Relaxed structures from a DFT study of Ni substituting for Al at the asymmetric 35.4° grain boundary (1 -4 1)/(-11 -4 5) (Σ27) in CsCl-type NiAl

They can include metastable forms and reference structures, such as a clean host or a free molecule. Learned potentials proposed many of the starting structures, and made any amorphous part.

A form of the boundary (Al123Ni155), relaxed in r2SCAN:
278
Lattice="9.498 0 0.0022 -4.3173 10.99 -0.0079 -1.8487 9.3177 31.2807" pbc="T T T"
Al 0.852 1.817 -0.004
Ni -2.159 5.495 0
Al 2.59 5.495 0
Ni -0.403 9.172 0.003
Al 4.335 9.154 0.002
Ni 3.022 0.8 0.67
Al 7.774 0.825 0.672
Al -0.015 4.476 0.681
Ni 4.745 4.474 0.674
Ni -3.009 8.124 0.677
Al 1.757 8.145 0.652
Al 6.899 3.464 1.349
Al -0.842 7.133 1.338
Ni 3.92 7.096 1.326
Ni 2.119 3.449 1.352
Ni -3.895 10.787 1.387
Al 0.877 10.802 1.421
Al 4.283 2.434 2.033
Ni 1.294 6.095 2.01
Al 6.048 6.086 2.029
Al -1.718 9.763 2.016
Ni 3.03 9.794 2.047
Ni -0.442 2.447 2.06
Al 1.685 1.426 2.725
Ni 6.479 1.494 2.691
Ni -1.278 5.113 2.698
Al 3.448 5.055 2.668
Ni 0.482 8.734 2.654
Al 5.202 8.729 2.672
Al 2.647 7.729 3.281
Ni 5.576 4.025 3.381
Al 0.851 4.077 3.393
Ni -2.104 7.699 3.357
Ni -0.514 11.435 3.385
Al 4.262 11.407 3.411
Ni 4.705 6.671 4.037
Ni -3.033 10.359 4.04
Ni 2.959 3.038 4.078
Al 7.743 3.117 4.067
Al 0.043 6.701 4.085
Ni 1.695 10.501 4.07
Ni 2.219 5.687 4.63
Al -0.758 9.369 4.638
Al 6.871 5.667 4.681
Ni 3.912 9.337 4.66
Al 5.133 1.938 4.767
Ni 0.381 2.121 4.804
Ni 1.422 8.399 5.122
Al 6.038 8.292 5.289
Al 4.278 4.608 5.377
Ni -0.474 4.679 5.402
Al -1.814 12.029 5.446
Ni 3.055 12.179 5.375
Ni -1.343 7.3 6.02
Ni 6.359 3.609 6.121
Al 5.17 11.062 6.108
Al 1.675 3.812 6.225
Ni 0.22 10.994 6.201
Al 3.278 7.29 6.255
Ni 0.941 6.359 6.543
Ni -2.09 9.81 6.528
Al 2.555 10.162 6.483
Ni 5.497 6.283 6.564
Ni 3.783 2.623 6.816
Al 8.564 2.669 6.969
Al 0.402 8.652 7.197
Ni 4.781 9.015 7.156
Al 7.633 5.264 7.279
Ni -3.129 12.718 7.356
Ni 3.308 5.065 7.514
Al 1.617 12.593 7.46
Ni 0.295 4.62 8.108
Al 6.686 7.833 8.09
Ni 2.739 8.792 8.338
Ni -3.259 10.553 8.369
Ni 3.75 11.502 8.447
Ni -0.603 6.915 8.495
Ni 1.122 10.546 8.514
Ni 4.356 7.069 8.598
Al -1.039 11.848 8.553
Ni 5.651 5.116 8.693
Al 1.821 6.536 8.739
Ni 7.067 3.132 8.788
Ni -1.12 9.446 8.752
Ni 2.198 3.187 8.874
Al 4.46 3.252 9.472
Ni 0.881 8.478 9.703
Al 4.793 9.298 9.661
Al 7.76 5.338 9.847
Al -3.503 12.288 9.933
Ni -0.322 3.338 9.993
Ni 3.279 5.253 9.983
Ni 1.302 12.325 10.053
Ni 2.586 10.157 10.405
Ni 3.186 7.788 10.545
Al -1.285 7.96 10.641
Ni -2.4 10.198 10.574
Ni 0.415 6.001 10.747
Al 5.234 6.258 10.816
Al 3.41 12.667 11.002
Al 1.707 3.832 11.088
Ni 6.327 3.864 11.062
Al 0.031 10.482 11.071
Ni -1.266 12.681 11.078
Ni 4.78 10.737 11.558
Ni 5.899 8.439 11.731
Ni 1.234 8.453 11.954
Al 2.49 6.274 12.096
Ni 7.284 6.301 12.08
Ni 3.887 4.238 12.199
Al -0.903 4.268 12.164
Al 0.812 13.135 12.288
Ni -3.968 13.165 12.315
Al -2.632 11.106 12.648
Ni 2.096 11.068 12.565
Al 3.487 8.969 12.683
Ni -1.322 9.027 12.808
Al -0.059 6.834 13.087
Ni 4.668 6.83 13.17
Al 5.976 4.736 13.326
Ni 1.213 4.677 13.353
Al -1.774 13.597 13.443
Ni 2.94 13.621 13.406
Ni -0.451 11.505 13.568
Al 4.234 11.561 13.719
Al 0.804 9.465 14.007
Ni 5.538 9.47 13.977
Al 6.843 7.395 14.156
Ni 2.128 7.367 14.259
Ni 8.149 5.238 14.444
Al 3.398 5.209 14.45
Al -4.413 14.08 14.612
Ni 0.359 14.071 14.582
Al 1.662 11.989 14.797
Ni -3.109 12.019 14.856
Ni 2.982 9.904 15.025
Al -1.774 9.925 15.072
Ni -0.474 7.827 15.312
Al 4.264 7.841 15.368
Al 0.819 5.72 15.567
Ni 5.578 5.746 15.559
Ni -2.239 14.542 15.72
Al 2.52 14.568 15.712
Al -0.925 12.447 15.912
Ni 3.814 12.461 15.967
Al 5.114 10.363 16.207
Ni 0.357 10.384 16.254
Ni 6.448 8.27 16.423
Al 1.677 8.299 16.482
Ni 2.98 6.217 16.698
Al 7.753 6.208 16.667
Ni -4.809 15.05 16.835
Al -0.058 15.079 16.829
Ni 1.211 12.921 17.02
Al -3.503 12.893 17.123
Ni -2.199 10.818 17.302
Al 2.536 10.823 17.272
Al -0.895 8.727 17.56
Ni 3.79 8.783 17.711
Al 5.113 6.691 17.836
Ni 0.399 6.667 17.873
Ni 2.126 15.612 17.926
Al -2.637 15.552 17.953
Ni -1.329 13.458 18.109
Al 3.398 13.454 18.192
Ni 4.661 11.261 18.471
Al 5.971 9.182 18.631
Al -0.148 11.319 18.596
Ni 1.243 9.221 18.714
Ni 7.307 7.123 18.964
Al 2.527 7.153 18.991
Al 4.242 16.02 19.115
Ni -0.548 16.05 19.08
Ni -3.944 13.987 19.199
Al 0.849 14.014 19.183
Ni 2.105 11.835 19.325
Ni -2.56 11.849 19.548
Ni -1.441 9.551 19.721
Ni 4.605 7.607 20.201
Al 3.308 9.806 20.208
Ni -2.988 16.424 20.217
Al 1.632 16.457 20.191
Al -0.071 7.621 20.277
Al -1.895 14.03 20.463
Ni 2.924 14.287 20.532
Al 4.624 12.328 20.638
Ni 5.739 10.09 20.705
Ni 0.153 12.5 20.734
Ni 0.753 10.131 20.874
Ni 2.038 7.963 21.226
Al 6.842 8 21.346
Ni 0.06 15.035 21.296
Ni 3.661 16.951 21.286
Al -4.421 14.95 21.432
Al -1.453 10.99 21.618
Ni 2.458 11.81 21.576
Al -1.121 17.036 21.807
Ni 1.141 17.101 22.405
Ni 4.459 10.842 22.527
Al 1.518 13.752 22.541
Ni -3.728 17.157 22.491
Ni -2.311 15.172 22.586
Al 4.379 8.44 22.726
Ni -1.017 13.219 22.681
Ni -0.411 8.786 22.832
Ni 2.217 9.742 22.765
Ni 3.942 13.373 22.785
Ni 6.598 9.735 22.91
Ni 0.601 11.496 22.941
Al -3.347 12.455 23.189
Ni 3.044 15.668 23.171
Al 1.722 7.695 23.819
Ni 0.032 15.223 23.766
Ni 6.469 7.57 23.923
Al -4.293 15.024 24
Ni -1.442 11.273 24.123
Al 2.937 11.636 24.082
Al -5.225 17.619 24.31
Ni -0.444 17.665 24.463
Ni 2.398 13.929 24.736
Ni -2.158 14.005 24.715
Al 0.784 10.126 24.796
Ni 5.429 10.478 24.751
Al 0.062 12.999 25.024
Ni 3.119 9.294 25.078
Al 1.664 16.476 25.054
Al -1.83 9.226 25.171
Ni -3.019 16.679 25.158
Ni 4.682 12.988 25.259
Al 5.153 8.259 25.833
Ni 0.284 8.109 25.904
Ni 3.813 15.609 25.878
Al -0.939 15.68 25.902
Al -2.699 11.996 25.99
Ni 1.917 11.889 26.157
Ni 2.958 18.168 26.475
Al -1.793 18.35 26.512
Al 4.098 10.919 26.641
Ni -0.572 10.951 26.619
Al -3.532 14.621 26.598
Ni 1.12 14.601 26.649
Ni 1.644 9.787 27.209
Ni 6.372 9.93 27.239
Ni -1.366 13.617 27.242
Al 3.297 13.587 27.195
Al -4.404 17.171 27.212
Ni 0.38 17.25 27.201
Al -0.923 8.881 27.868
Ni 3.853 8.853 27.894
Ni 5.444 12.589 27.922
Al 2.488 16.211 27.886
Ni -2.236 16.264 27.898
Al 0.693 12.559 27.998
Al -1.863 11.559 28.607
Ni 2.857 11.554 28.625
Al -0.108 15.233 28.611
Ni 4.617 15.175 28.581
Ni -3.14 18.794 28.588
Al 1.654 18.862 28.554
Ni 0.31 10.494 29.232
Ni 3.781 17.841 29.219
Al -0.944 17.854 29.246
Al 5.058 10.525 29.263
Al -2.708 14.202 29.25
Ni 2.045 14.193 29.269
Al 2.463 9.486 29.858
Ni 7.234 9.501 29.892
Al 4.181 13.155 29.941
Al -3.559 16.824 29.93
Ni 1.22 16.839 29.927
Ni -0.581 13.192 29.953
Al 1.582 12.143 30.627
Ni 6.348 12.164 30.602
Ni -1.406 15.814 30.605
Al 3.354 15.812 30.598
Al -4.435 19.463 30.607
Ni 0.317 19.488 30.609
Ni 3.742 11.116 31.276
